Relaxed surfaces of La11V4O26 (P-1)

Miller indices refer to the conventional cell with roughly a = 7.1 Å, b = 10.3 Å, c = 10.4 Å, alpha = 77.3°, beta = 71.4°, gamma = 69.8°. A slab's termination, or an adsorbate's site, needn't be the most stable one. Unless it was free, the lattice is the bulk crystal's, which may come from another functional.

A (010) slab with N added as an adsorbate (11 La, 1 N, 26 O and 4 V atoms), relaxed in RPBE with the first 27 atoms held:
42
Lattice="7.1835 0 0 -3.3425 9.9602 0 0 0 24.5079" pbc="T T F"
O -0.716 6.083 6.93
O 4.811 0.715 7.057
O -2.157 8.425 7.314
La 2.584 0.702 7.819
La 5.918 2.658 7.756
O 2.745 6.126 7.772
La 2.672 8.785 7.78
O 3.432 3.17 7.884
V -1.046 7.265 8.009
O 0.185 0.89 8.364
O 0.728 4.073 8.424
V 2.432 4.576 8.388
O 0.291 8.403 8.396
O -1.41 6.644 9.651
O 5.801 2.708 10.017
O 2.713 0.806 10.111
O 2.632 8.731 10.106
O 2.7 4.718 10.188
La 0.12 0.727 10.781
La 0.042 4.688 10.763
La 0.239 8.721 11.004
La 3.778 2.793 11.245
La 3.701 6.754 11.227
O 1.121 2.763 11.82
O 1.107 6.675 11.897
O -2.154 8.711 11.901
O 5.203 4.774 11.991
O 5.218 0.813 12.309
O 3.175 3.274 13.504
O 0.207 4.49 13.609
O 3.62 6.568 13.602
O 0.181 9.034 13.599
V 1.453 2.919 13.698
V 4.867 0.196 13.971
O 1.171 1.33 14.201
La 1.227 6.724 14.227
La -2.186 8.661 14.238
La 5.05 4.835 14.29
O 2.647 9.012 14.659
N 0.831 4.163 14.925
O -1.034 6.775 14.952
O 4.554 1.369 15.059

A (010) slab with N added as an adsorbate (11 La, 1 N, 26 O and 4 V atoms), relaxed in RPBE with the first 27 atoms held:
42
Lattice="7.1835 0 0 -3.3425 9.9602 0 0 0 24.5079" pbc="T T F"
O -0.716 6.083 6.93
O 4.811 0.715 7.057
O -2.157 8.425 7.314
La 2.584 0.702 7.819
La 5.918 2.658 7.756
O 2.745 6.126 7.772
La 2.672 8.785 7.78
O 3.432 3.17 7.884
V -1.046 7.265 8.009
O 0.185 0.89 8.364
O 0.728 4.073 8.424
V 2.432 4.576 8.388
O 0.291 8.403 8.396
O -1.41 6.644 9.651
O 5.801 2.708 10.017
O 2.713 0.806 10.111
O 2.632 8.731 10.106
O 2.7 4.718 10.188
La 0.12 0.727 10.781
La 0.042 4.688 10.763
La 0.239 8.721 11.004
La 3.778 2.793 11.245
La 3.701 6.754 11.227
O 1.121 2.763 11.82
O 1.107 6.675 11.897
O -2.154 8.711 11.901
O 5.203 4.774 11.991
O 5.142 0.757 12.256
O 3.077 3.465 13.561
O 3.652 6.587 13.63
O 0.152 9.044 13.635
V 1.385 2.967 13.708
O 0.759 1.141 13.837
V 4.862 0.199 13.946
O 0.392 4.436 13.997
La 1.227 6.786 14.198
La 5.104 4.812 14.265
La -2.221 8.601 14.256
O 2.595 8.98 14.67
O 4.586 1.441 14.966
N 1.159 1.793 15.038
O -0.995 6.738 14.989

A (010) slab (11 La, 26 O and 4 V atoms, net moment 1 μB), relaxed in RPBE with the first 27 atoms held:
41
Lattice="7.1835 0 0 -3.3425 9.9602 0 0 0 24.5079" pbc="T T F"
O -0.716 6.083 6.93
O 4.811 0.715 7.057
O -2.157 8.425 7.314
La 2.584 0.702 7.819
La 5.918 2.658 7.756
O 2.745 6.126 7.772
La 2.672 8.785 7.78
O 3.432 3.17 7.884
V -1.046 7.265 8.009
O 0.185 0.89 8.364
O 0.728 4.073 8.424
V 2.432 4.576 8.388
O 0.291 8.403 8.396
O -1.41 6.644 9.651
O 5.801 2.708 10.017
O 2.713 0.806 10.111
O 2.632 8.731 10.106
O 2.7 4.718 10.188
La 0.12 0.727 10.781
La 0.042 4.688 10.763
La 0.239 8.721 11.004
La 3.778 2.793 11.245
La 3.701 6.754 11.227
O 1.121 2.763 11.82
O 1.107 6.675 11.897
O -2.154 8.711 11.901
O 5.203 4.774 11.991
O 5.23 0.84 12.36
V 1.39 2.905 13.62
O 3.095 3.411 13.582
O 3.634 6.593 13.644
O 0.189 9.036 13.611
V 4.866 0.217 14
O 0.39 4.311 14.126
O 1.081 1.356 14.237
La 1.239 6.779 14.187
La -2.193 8.655 14.228
La 5.087 4.823 14.253
O 2.636 9.019 14.694
O -0.99 6.765 14.951
O 4.535 1.396 15.081

A (010) slab (22 La, 52 O and 8 V atoms, net moment 2 μB), relaxed in r2SCAN:
82
Lattice="7.0857 0 0 -3.2477 9.7582 0 0 0 33.9264" pbc="T T F"
O 4.705 0.865 8.268
O -0.956 5.742 8.306
O -2.134 8.233 8.668
La 2.52 0.722 9.003
La 5.816 2.831 8.955
La 2.638 8.721 8.969
O 3.339 3.249 9.127
O 2.751 6.094 9.17
V -1.039 7.053 9.288
O 0.332 8.144 9.445
O 0.17 1.025 9.462
O 0.737 4.171 9.721
V 2.391 4.564 9.752
O -1.28 6.593 10.974
O 2.676 0.876 11.236
O 5.756 2.785 11.203
O 2.551 8.716 11.259
O 2.655 4.631 11.471
La 0.099 0.801 11.879
La 0.012 4.698 12.209
La 0.219 8.553 12.211
La 3.641 6.723 12.422
La 3.82 2.759 12.502
O -2.118 8.699 12.935
O 1.181 2.627 13.149
O 1.184 6.589 13.052
O 5.063 4.733 13.244
O 5.224 1.119 13.652
O 0.253 8.943 14.637
O 3.666 6.702 14.728
V 1.403 3.013 14.833
O 3.065 3.379 14.846
O 0.397 4.393 15.068
V 4.707 0.418 15.23
La -2.143 8.737 15.339
La 1.395 6.76 15.538
La 4.91 4.949 15.67
O 1.109 1.686 15.826
O 2.6 8.953 15.943
O -0.99 6.885 16.202
O 4.288 1.223 16.706
O 2.945 5.183 17.22
O -2.11 9.279 17.724
O 1.385 7.211 17.984
O -0.962 4.72 18.101
La 2.323 1.457 18.256
La 2.59 9.404 18.389
La -0.958 7.427 18.588
V 2.526 5.988 18.697
O -0.25 2.013 18.858
O 4.168 3.027 19.08
V 5.829 3.393 19.094
O 0.319 9.461 19.198
O 3.732 7.221 19.289
O 2.009 5.287 20.275
O 2.17 1.673 20.683
O -1.034 3.779 20.778
O 2.801 9.575 20.875
O -0.982 7.465 20.992
La 3.413 3.647 21.424
La 0.344 9.441 21.505
La 0.135 1.708 21.717
La 3.766 7.611 21.716
La 0.048 5.605 22.047
O 4.578 1.774 22.456
O 1.477 3.621 22.723
O 4.557 5.53 22.691
O 1.434 7.448 22.668
O -1.821 9.571 22.953
V 4.842 1.841 24.175
O -0.59 2.235 24.205
O -0.023 5.381 24.465
O 3.653 8.02 24.482
V -2.062 9.111 24.639
O 4.482 0.312 24.756
O 3.894 3.157 24.799
La 4.713 5.684 24.923
La 1.416 3.575 24.972
La 1.347 7.443 24.957
O -0.966 7.931 25.259
O 1.103 0.664 25.621
O 2.528 5.541 25.659

A (201) slab (44 La, 104 O and 16 V atoms, net moment 4 μB), relaxed in r2SCAN:
164
Lattice="10.1859 0 0 1.9387 19.4288 0 0 0 29.3163" pbc="T T F"
O 0.818 5.188 8.257
O 6.346 1.024 8.745
O 6.771 8.441 8.711
O 10.594 9.715 8.667
O 2.903 3.373 8.942
O 7.034 5.533 9.013
O 2.926 11.332 8.976
O 8.203 12.856 9.04
O 3.815 14.979 8.989
O 11.183 17.679 8.962
O 4.562 18.998 8.97
O 10.317 2.651 9.329
V 1.28 3.936 9.264
O 3.332 7.113 9.396
O 9.067 15.554 9.483
La 4.176 1.186 9.575
La 8.23 10.525 9.619
V 1.473 10.637 9.633
La 9.058 18.38 9.641
La 7.688 2.655 9.672
V 7.237 7.091 9.666
La 4.591 13.046 9.749
La 2.419 19.317 9.7
La 1.074 7.196 9.782
La 1.645 15.615 9.776
La 4.449 5.128 9.895
La 4.546 9.07 9.879
La 5.199 16.876 9.9
V 8.145 14.235 10.035
O 5.984 10.952 10.199
O 8.764 7.548 10.342
O 6.466 14.669 10.269
O 8.475 0.689 10.494
O 10.63 11.631 10.546
O 5.555 3.075 10.567
O 2.159 9.408 10.622
O 6.848 18.553 10.552
O 1.452 4.862 10.73
O 3.095 17.128 10.709
O 5.995 7.115 10.864
O 2.721 13.74 11.243
O 8.614 13.844 11.637
O 8.351 10.347 11.854
O 3.399 1.52 12.034
O 9.23 18.065 12.04
O 0.717 0.022 12.091
O 4.094 5.102 12.099
O 1.028 7.44 12.134
O 11.04 15.707 12.106
O 8.077 3.071 12.189
O 4.55 9.125 12.202
O 4.944 12.807 12.303
O 5.481 16.591 12.373
V 3.309 13.262 12.76
La 8.634 0.623 12.907
La 5.144 3.008 12.878
O 9.248 5.611 12.889
La 9.049 8.209 12.932
La 6.217 10.694 12.877
La 9.821 12.052 12.942
V 1.925 1.059 12.984
V 9.9 16.661 12.975
La 6.896 18.493 12.982
La 1.745 5.362 13.12
La 2.38 9.184 13.093
La 6.631 14.6 13.089
La 3.188 17.076 13.075
V 8.242 4.341 13.345
La 5.292 6.931 13.284
O 2.403 11.939 13.289
O 6.3 0.978 13.57
O 6.633 4.889 13.675
O 0.828 2.147 13.771
O 10.409 9.978 13.764
O 6.912 8.639 13.857
O 7.637 12.426 13.927
O 3.495 14.567 13.864
O 8.39 16.174 13.866
O 11.106 17.711 13.868
O 4.555 19.105 13.933
O 3.106 7.046 14.008
O 3.219 3.869 14.439
O 8.686 3.786 14.877
O 8.799 0.608 15.308
O 9.289 7.979 15.384
O 2.738 9.372 15.448
O 6.207 14.657 15.389
O 0.891 5.508 15.545
O 5.454 10.909 15.451
O 10.348 12.516 15.452
O 6.932 18.445 15.46
O 5.272 2.765 15.642
O 3.435 17.105 15.552
O 5.605 6.677 15.746
La 6.614 0.723 16.033
V 3.663 3.314 15.971
O 11.441 15.144 16.028
La 10.16 2.292 16.197
La 10.656 10.007 16.242
La 7.213 12.483 16.227
La 11.464 17.899 16.223
V 9.98 6.595 16.332
La 6.948 8.591 16.335
V 3.944 10.422 16.341
O 2.657 2.044 16.428
La 6.761 4.646 16.439
La 3.271 7.031 16.41
La 4.023 15.031 16.374
La 7.627 16.389 16.439
La 4.795 18.874 16.384
V 10.535 13.822 16.557
O 8.363 10.492 16.944
O 8.9 14.276 17.014
O 3.829 4.584 17.127
O 9.293 17.958 17.114
O 0.692 0.214 17.182
O 7.811 2.552 17.218
O 1.002 7.633 17.226
O 2.804 11.376 17.211
O 8.507 6.134 17.282
O 4.614 9.018 17.277
O 5.493 16.736 17.462
O 5.23 13.239 17.679
O 11.123 13.344 18.073
O 5.91 0.539 18.453
O 10.453 2.793 18.586
O 10.749 9.955 18.607
O 6.35 4.579 18.749
O 11.685 17.675 18.694
O 3.431 6.965 18.823
O 6.996 8.53 18.765
O 3.214 15.452 18.77
O 3.141 0.106 18.974
O 7.377 12.414 19.048
O 7.86 16.131 19.117
V 5.699 12.849 19.282
La 7.456 2.527 19.421
La 8.645 10.208 19.417
La 9.298 18.013 19.437
La 0.645 0.458 19.534
La 2.013 11.468 19.54
La 4.217 5 19.644
La 1.239 7.766 19.617
La 9.253 14.037 19.567
V 4.668 0.564 19.65
La 7.729 6.468 19.741
La 4.785 8.703 19.676
V 2.185 16.446 19.684
La 5.614 16.558 19.698
O 4.777 11.529 19.833
O 8.573 0.541 19.92
O 1.588 5.003 19.987
V 0.439 3.718 20.052
O 4.871 2.121 20.303
O 9.282 8.086 20.347
O 10.029 12.105 20.328
O 5.641 14.227 20.276
O 10.918 15.751 20.34
O 9.003 4.282 20.374
O 2.661 9.405 20.355
O 5.559 6.631 20.571
O 3.25 17.368 20.649
O 7.073 18.643 20.605
O 0.901 2.467 21.059

A (11-2) slab (44 La, 104 O and 16 V atoms, net moment 4 μB), relaxed in r2SCAN:
164
Lattice="10.2202 0 0 -5.0556 19.3156 0 0 0 27.907" pbc="T T F"
O 5.943 8.142 7.91
O -1.258 10.05 7.951
O -0.072 16.133 7.952
O 0.761 2.114 8.147
O -3.589 17.49 8.148
O 2.862 18.653 8.108
O 1.439 11.165 8.176
O 4.206 0.762 8.256
O 3.665 14.816 8.319
O -0.256 6.23 8.43
O 4.77 10.702 8.462
V -0.374 14.54 8.471
O 4.194 5.414 8.695
O -2.026 14.055 8.692
La 5.002 19.244 8.692
La 2.814 2.534 8.897
La -1.911 7.729 8.88
V 0.133 10.394 8.904
La 5.775 15.5 8.942
La -1.46 17.993 8.879
La -0.659 3.878 9.015
O 7.133 5.288 9.034
V 5.206 9.134 9.033
La 6.456 0.944 9.118
La 1.951 6.682 9.081
La 3.231 12.711 9.067
La 2.289 16.639 9.124
La -2.952 11.774 9.252
O 0.919 14.031 9.414
V 5.542 4.867 9.551
O 0.538 8.842 9.606
O 5.293 3.164 9.665
O 1.518 4.43 9.682
O 8.643 1.654 9.811
O 5.498 13.168 9.758
O 4.033 8.295 9.973
O 6.633 9.53 9.996
O 0.732 18.252 10.008
O -0.577 11.444 10.059
O 4.428 17.237 10.075
O 2.12 0.183 10.19
O 5.479 5.317 11.227
O -1.732 7.754 11.207
O -1.274 16.771 11.223
O -0.944 4.046 11.344
O 1.874 6.706 11.31
O -3.813 15.55 11.302
O 2.58 2.485 11.448
O 3.191 13.585 11.35
O 6.21 1.249 11.586
O -2.818 11.983 11.578
O 2.014 16.177 11.693
V 2.165 0.823 11.782
O 1.625 11.044 11.999
La 1.268 4.547 12.105
La 8.414 1.883 12.154
La 0.407 8.521 12.153
La 5.641 13.323 12.207
V -2.399 15.99 12.203
La 7.804 5.785 12.344
La 0.695 18.359 12.334
O 0.599 0.582 12.432
La 4.001 7.013 12.415
La 6.985 9.607 12.384
La -0.496 12.347 12.356
V 2.561 14.736 12.446
La 4.729 17.464 12.436
La 4.901 3.046 12.452
O 3.445 0.257 12.718
O 4.759 11.074 12.738
V 3.016 10.636 12.942
O -1.091 10.185 13.016
O -1.853 14.543 12.97
O 2.998 18.837 12.959
O 6.217 7.441 13.122
O 3.425 4.827 13.164
O -0.139 6.198 13.195
O 2.659 8.866 13.181
O 6.986 3.686 13.268
O 4.012 15.195 13.285
O -3.067 17.076 13.315
O 1.44 13.967 13.451
O 1.308 3.248 14.456
O 5.816 0.138 14.592
O 8.957 2.019 14.622
O 5.982 13.528 14.639
O 0.09 8.348 14.726
O 2.888 11.016 14.712
O -0.676 12.388 14.743
O 6.752 9.773 14.785
O 4.601 2.672 14.937
O 3.84 7.03 14.891
O 4.915 17.693 14.948
V -0.268 6.579 14.965
O 8.21 6.141 15.169
O -0.697 16.958 15.189
V 0.188 2.479 15.461
La 5.984 7.608 15.523
La -1.252 10.201 15.492
La -2.152 14.168 15.456
O 2.15 16.633 15.475
La 3.184 19.066 15.471
La 3.245 4.868 15.551
La 5.165 11.429 15.563
La -3.002 18.171 15.573
V 5.148 1.224 15.704
La 7.328 3.891 15.7
La 2.342 8.693 15.754
La 1.481 12.668 15.802
La 4.555 15.332 15.753
O 1.124 6.17 15.908
V 0.584 16.391 16.125
O 0.735 1.038 16.214
O 5.566 5.231 16.329
O -3.462 15.966 16.321
O 0.168 14.729 16.459
O 6.562 1.665 16.605
O -0.442 3.629 16.557
O 0.874 10.509 16.597
O 3.693 13.169 16.563
O 4.023 0.444 16.684
O 4.48 9.46 16.7
O -2.73 11.897 16.68
O 0.628 17.031 17.717
O 3.325 5.77 17.848
O 3.486 19.293 17.832
O 6.336 7.684 17.911
O -1.285 8.919 17.934
O -3.038 18.278 17.899
O 7.471 4.047 18.149
O 4.325 15.56 18.096
O 1.231 12.784 18.226
O -2.544 14.051 18.242
O 2.211 8.373 18.301
V -2.793 12.348 18.356
O 1.829 3.184 18.493
La 5.7 5.44 18.655
La 0.46 0.576 18.783
La -0.482 4.504 18.84
La 0.798 10.533 18.826
La -3.707 16.271 18.789
V 7.763 8.081 18.874
O 5.835 11.926 18.873
La 3.407 13.337 18.892
La 7.194 1.714 18.965
V 2.615 6.821 19.003
La 4.66 9.485 19.027
La -0.065 14.68 19.01
La -0.847 18.537 19.028
O 4.775 3.16 19.215
O -1.445 11.8 19.212
La 2.911 17.286 19.215
V 3.123 2.675 19.436
O 8.199 6.512 19.445
O 3.005 10.984 19.477
O 9.304 2.399 19.588
O 1.309 6.05 19.731
O -1.458 16.452 19.651
O 1.988 15.101 19.76
O 5.051 17.877 19.799
O 1.282 19.04 19.759
O 2.821 1.081 19.955
O 4.006 7.164 19.956
O 7.026 9.073 19.997

A (112) slab (33 La, 78 O and 12 V atoms, net moment 3 μB), relaxed in r2SCAN with the first 49 atoms held:
123
Lattice="10.2202 0 0 4.9065 13.8013 0 0 0 29.7999" pbc="T T F"
O 2.525 1.313 12.096
La 4.775 0.148 12.208
La 12.165 10.558 12.225
O 10.897 4.856 12.478
O 11.811 12.933 12.664
La 2.806 3.84 12.934
La 10.543 7.231 12.917
O 5.055 2.674 13.046
O 6.372 5.808 13.224
La 8.092 10.472 13.177
O 10.388 9.67 13.37
O 9.176 0.922 13.5
O 8.093 7.963 13.511
La 1.189 0.135 13.772
O 8.22 12.744 13.76
La 9.419 3.282 13.934
O 3.143 6.148 13.956
O 1.365 2.539 14.326
V 7.455 6.583 14.263
O 5.89 9.84 14.312
O 8.899 5.644 14.496
O 13.112 10.353 14.561
O 5.349 0.675 14.744
V 5.429 2.436 14.752
La 12.562 13.434 14.9
V 4.567 10.631 15.048
O 4.648 12.391 15.056
O 7.105 2.713 15.238
O 11.318 7.422 15.304
O 4.107 3.226 15.488
V 2.542 6.483 15.537
O 8.631 10.527 15.474
O 6.854 6.919 15.844
La 10.798 9.785 15.866
O 1.777 0.322 16.04
La 8.807 12.931 16.028
O 1.904 5.103 16.289
O 11.041 12.144 16.3
O 9.829 3.397 16.43
La 1.905 2.594 16.623
O 3.624 7.258 16.576
O 4.941 10.392 16.754
La 9.674 5.835 16.883
La 7.191 9.226 16.866
O 8.406 0.133 17.136
O 9.32 8.21 17.322
La 8.052 2.508 17.575
La 5.221 12.918 17.592
O 7.471 11.753 17.704
O 13.529 9.484 8.129
O 7.584 7.536 8.349
La 12.887 11.726 8.525
O 10.358 12.343 8.519
La 5.682 1.102 8.661
O 7.784 0.151 8.77
La 5.443 8.826 8.822
O 11.677 5.722 8.945
O 5.415 3.38 9.021
O 8.666 10.127 9.062
La 3.595 4.806 9.162
O 5.509 11.213 9.18
La 12.011 7.971 9.331
O 3.497 0.766 9.629
O 4.026 7.136 9.57
V 9.798 11.14 9.635
O 7.841 5.273 9.884
V 7.958 6.985 9.883
O 11.367 10.305 9.884
O 0.477 1.053 10.167
O 2.128 3.316 10.35
La 10.176 4.471 10.312
V 2.11 1.492 10.39
O 9.606 7.173 10.55
O 6.274 1.396 10.818
O 6.675 7.672 10.788
V 5.085 11.281 10.827
O 13.7 12.013 10.788
La 8.47 0.665 11.184
La 6.364 3.765 11.208
O 4.713 9.626 11.185
O 9.406 11.686 11.232
O 4.247 5.023 11.37
O 8.615 3.102 11.606
O 12.379 8.08 11.706
La 4.481 7.235 12.001
O 6.138 11.953 11.966
O 3.859 1.113 17.833
La 5.516 5.831 17.798
O 7.838 4.987 18.094
O 11.602 9.964 18.194
O 5.749 8.043 18.43
O 0.59 1.38 18.568
O 5.284 3.44 18.615
La 3.632 9.301 18.592
La 11.747 12.402 18.616
O 6.517 1.053 19.012
V 4.912 1.785 18.973
O 3.321 5.394 19.012
O 13.943 11.671 18.982
O 10.61 5.893 19.25
O 7.868 9.75 19.45
V 7.886 11.574 19.41
La 10.04 8.595 19.488
O 9.52 12.013 19.633
O 8.849 2.762 19.916
V 12.259 6.081 19.917
O 12.376 7.794 19.916
V 10.419 1.926 20.165
O 5.97 5.93 20.23
O 6.5 12.3 20.171
La 8.206 5.095 20.469
O 4.488 1.854 20.62
La 6.401 8.261 20.638
O 1.331 2.94 20.738
O 4.582 9.686 20.779
O 8.54 7.344 20.855
La 4.553 4.241 20.978
O 12.433 12.915 21.03
La 4.315 11.965 21.138
O 9.859 0.723 21.281
La 7.33 1.34 21.275
O 2.413 5.531 21.451
O 6.688 3.582 21.671

A (112) slab (55 La, 130 O and 20 V atoms, net moment 5 μB), relaxed in r2SCAN with the first 49 atoms held:
205
Lattice="10.2202 0 0 4.9065 13.8013 0 0 0 39.1163" pbc="T T F"
O 4.941 10.392 16.754
La 9.674 5.835 16.883
La 7.191 9.226 16.866
O 8.406 0.133 17.136
O 9.32 8.21 17.322
La 8.052 2.508 17.575
La 5.221 12.918 17.592
O 7.471 11.753 17.704
La 5.601 5.749 17.835
O 3.882 1.085 17.882
O 7.897 4.947 18.028
O 5.602 3.24 18.17
O 11.592 10.001 18.158
O 5.729 8.021 18.418
La 3.605 9.214 18.43
O 0.653 1.425 18.614
La 11.835 12.36 18.592
V 4.964 1.86 18.921
O 3.399 5.117 18.97
O 14.002 11.617 18.984
O 6.408 0.921 19.155
O 10.621 5.63 19.22
O 7.765 9.753 19.402
V 7.845 11.514 19.41
La 10.071 8.711 19.558
V 12.297 5.908 19.706
O 12.378 7.668 19.714
O 9.521 11.791 19.897
O 8.828 2.699 19.962
O 6.141 5.804 20.132
O 6.523 12.305 20.146
V 10.272 1.76 20.195
O 4.363 2.196 20.502
La 8.307 5.062 20.525
La 6.317 8.208 20.687
O 4.193 9.4 20.698
O 9.634 0.381 20.947
O 8.55 7.421 20.958
O 12.245 12.475 21.088
O 1.134 2.535 21.234
La 4.321 11.673 21.281
O 2.451 5.669 21.413
La 7.184 1.112 21.541
La 4.701 4.503 21.524
O 10.822 9.211 21.795
O 6.83 3.487 21.98
La 10.468 11.587 22.233
La 12.951 8.195 22.251
O 4.981 7.03 22.362
O 13.531 9.49 8.144
O 7.572 7.541 8.314
La 12.836 11.682 8.543
O 10.296 12.312 8.54
La 5.638 1.022 8.712
O 7.765 0.116 8.8
La 5.458 8.819 8.821
O 11.679 5.707 8.949
O 5.347 3.298 9.019
La 3.564 4.77 9.133
O 8.525 10.171 9.236
O 5.497 11.234 9.209
La 12.016 7.953 9.348
O 4.035 7.101 9.541
O 3.386 0.607 9.688
V 9.745 11.141 9.703
O 7.814 5.242 9.822
V 7.935 6.954 9.84
O 11.294 10.262 9.864
O 1.956 3.068 9.989
La 10.143 4.501 10.307
O 0.621 0.665 10.515
V 2.13 1.411 10.495
O 9.579 7.133 10.511
O 6.649 7.61 10.75
O 6.227 1.343 10.838
V 5.057 11.248 10.843
O 13.666 11.944 10.82
O 4.78 9.587 11.145
La 8.427 0.617 11.221
La 6.331 3.736 11.189
O 4.14 4.937 11.344
O 9.516 11.695 11.33
O 8.602 3.049 11.55
O 12.378 8.078 11.683
La 4.444 7.187 11.977
O 6.114 11.891 11.993
O 2.663 1.469 12.142
La 12.002 10.604 12.266
La 4.824 0.181 12.416
O 10.929 4.85 12.407
O 11.834 12.931 12.712
La 10.494 7.221 12.897
O 5.139 2.702 13.034
La 2.894 3.826 13.155
O 6.345 5.742 13.192
La 8.016 10.469 13.209
O 8.036 7.923 13.436
O 10.316 9.575 13.36
O 9.156 0.928 13.494
La 1.163 0.14 13.76
O 8.182 12.76 13.791
La 9.362 3.256 13.922
O 3.197 6.191 13.947
V 7.436 6.547 14.218
O 1.314 2.54 14.316
O 5.869 9.75 14.291
O 8.917 5.653 14.441
O 13.049 10.466 14.479
O 5.387 0.673 14.775
V 5.479 2.492 14.807
La 12.594 13.388 14.939
V 4.551 10.62 15.01
O 4.672 12.424 15.091
O 7.179 2.727 15.284
O 11.317 7.434 15.261
O 4.031 3.274 15.4
V 2.543 6.511 15.521
O 8.628 10.524 15.466
O 6.861 6.889 15.804
La 10.794 9.79 15.883
O 1.784 0.356 16.03
La 8.808 12.957 16.049
O 1.906 5.109 16.219
O 11.025 12.126 16.322
O 9.838 3.417 16.429
La 1.89 2.593 16.635
O 3.595 7.269 16.591
La 3.126 1.028 22.481
O 6.327 10.153 22.525
O 5.398 0.204 22.687
O 9.117 5.295 22.795
O 8.016 12.313 22.898
O 3.232 3.264 23.087
La 11.335 4.465 23.067
La 9.348 7.632 23.234
O 13.281 10.533 23.312
O 11.514 6.898 23.65
V 7.379 10.911 23.596
O 0.984 0.347 23.716
O 8.056 0.893 23.832
O 8.825 9.987 23.855
O 5.25 4.998 24.025
V 5.371 6.801 24.106
La 7.549 4.034 24.178
V 9.757 1.128 24.309
O 9.849 2.947 24.341
O 7.093 6.956 24.637
O 11.225 11.769 24.675
O 3.702 1.08 24.8
O 4.053 7.671 24.825
V 12.706 10.875 24.898
La 5.874 0.365 25.194
O 6.725 11.231 25.169
O 1.74 4.662 25.325
La 3.852 3.48 25.356
O 6.08 2.693 25.622
O 12.106 9.499 25.68
O 9.826 7.847 25.756
La 12.126 6.953 25.908
O 13.798 11.68 25.924
La 7.028 13.595 25.961
O 10.096 0.919 26.082
La 9.648 10.201 26.219
O 8.308 4.49 26.405
La 10.412 3.439 26.7
O 9.213 12.572 26.71
La 8.14 6.818 26.85
O 2.353 2.151 26.974
O 3.808 5.531 27.123
La 5.478 10.235 27.139
O 7.765 9.343 27.434
O 6.634 0.571 27.567
O 10.626 5.726 27.787
O 5.782 12.485 27.772
La 6.809 3.004 27.895
La 13.811 13.686 27.927
O 5.142 7.834 27.972
O 9.008 2.278 28.278
O 6.476 5.478 28.296
V 4.865 6.174 28.274
O 13.493 9.811 28.367
V 2.886 2.209 28.621
O 4.394 2.955 28.602
O 10.563 10.288 28.605
La 9.999 12.92 28.81
O 3.06 0.553 29.127
O 8.848 7.16 29.252
V 12.207 10.468 29.276
O 12.328 12.18 29.294
O 1.629 3.013 29.429
V 10.397 6.281 29.413
O 5.887 10.321 29.575
La 8.126 9.468 29.768
O 4.426 6.188 29.907
O 11.617 7.251 29.88
La 6.358 12.652 29.983
O 9.889 0.323 30.098
O 8.463 11.715 30.168
O 7.471 3.504 30.316
La 4.464 8.602 30.295
La 9.598 2.598 30.404
O 9.847 5.109 30.576
La 7.306 5.74 30.573
O 12.57 9.88 30.802
O 6.611 7.932 30.972

A (012) slab (33 La, 78 O and 12 V atoms, net moment 2.9 μB), relaxed in r2SCAN with the first 65 atoms held:
123
Lattice="7.0857 0 0 -3.3465 20.4401 0 0 0 31.2476" pbc="T T F"
O 5.581 0.012 12.101
La -2.495 19.801 12.166
O -0.811 8.914 12.301
O 4.365 7.085 12.368
O 2.22 12.576 12.357
O 0.892 1.772 12.504
La 5.64 2.497 12.6
O -1.736 14.65 12.634
V 4.637 8.767 12.714
O 3.351 3.132 12.854
La 3.299 16.4 12.974
O 0.774 16.922 13.334
O 5.869 4.759 13.377
La 3.343 5.281 13.737
O 3.291 18.549 13.857
V 2.006 12.914 13.997
O 1.293 7.031 14.077
La 1.002 19.184 14.111
O -1.335 19.909 14.207
O 2.277 14.596 14.343
O 4.423 9.105 14.354
O 0.368 12.767 14.41
La 2.052 1.881 14.545
O 4.408 1.229 14.61
La -0.397 15.263 14.69
O -0.331 2.373 15.005
O 0.417 9.816 14.966
O 3.033 12.043 15.074
O -2.366 16.374 15.071
O 1.97 4.124 15.346
V 0.839 8.2 15.321
La -1.524 11.419 15.415
La -0.345 4.833 15.624
La -2.511 18.687 15.833
V 5.558 1.465 15.926
O 4.426 5.541 15.902
O -0.358 7.292 16.243
O -1.67 13.732 16.177
O 0.017 18.062 16.174
O 2.633 20.289 16.281
O 1.988 8.436 16.638
La 3.447 14.843 16.557
La 4.344 7.785 16.702
O 2.682 17.338 16.837
O 1.974 0.56 16.893
O 0.773 15.51 16.905
O 4.385 10.197 17.04
La 2.048 10.922 17.137
O 5.104 2.634 17.17
V 1.044 17.191 17.251
O -0.241 11.556 17.39
La 3.054 4.384 17.511
O 0.528 4.906 17.871
O 2.276 13.184 17.913
La -0.249 13.706 18.273
O 3.045 6.533 18.394
V 1.76 0.899 18.533
La 0.757 7.168 18.647
O -2.3 15.455 18.614
O 5.505 7.893 18.744
O 0.122 0.751 18.947
O 2.032 2.58 18.879
O 0.83 17.53 18.891
O 0.816 9.654 19.147
La -1.54 10.305 19.082
O 6.118 4.792 7.909
La -0.605 8.018 8.549
O 4.328 8.536 8.851
O -0.484 10.059 9.289
V 5.557 4.656 9.434
O 3.842 4.445 9.583
O 2.245 11.42 9.639
O 1.399 19.099 9.719
La 4.428 10.754 9.857
O 5.693 6.312 10.034
O 1.039 7.85 10.227
O 4.239 13.349 10.246
O -0.452 14.716 10.158
La 3.217 7.012 10.262
La 1.836 13.668 10.25
O 3.727 1.31 10.419
O -0.531 3.675 10.501
La 2.088 3.17 10.917
V 1.004 20.221 10.863
La 1.002 10.177 11.106
O 2.027 15.699 11.068
La -0.014 16.975 11.12
V -1.462 13.757 11.158
O -0.632 12.276 11.341
O 3.372 9.412 11.506
O -2.195 17.552 11.589
O 1.934 5.354 11.655
O -0.132 19.361 11.833
La -0.106 6.448 12.092
La 6.503 3.217 19.155
O 3.182 10.744 19.414
O 4.463 4.311 19.593
O 3.024 0.254 19.741
O -1.841 12.553 19.658
O 3.682 17.829 19.907
La 3.064 13.13 20.127
V -2.573 16.349 20.09
La 2.048 19.929 20.142
O 1.023 14.407 20.18
La 4.309 6.495 20.331
V 2.046 9.885 20.384
O -0.158 5.991 20.747
O 2.67 8.355 20.828
O 5.358 1.815 21.021
La 3.18 2.654 20.986
La 1.214 16.438 20.997
O -1.189 16.757 21.002
O 3.502 15.39 21.09
O 0.704 3.353 21.213
La -1.378 19.351 21.391
O 1.651 11.006 21.529
O 0.805 18.685 21.609
O 2.554 5.221 21.665
V 0.839 5.01 21.813
O 3.535 20.046 21.959
O 2.069 1.13 22.396
La -0.084 1.647 22.699
O 0.279 4.873 23.339
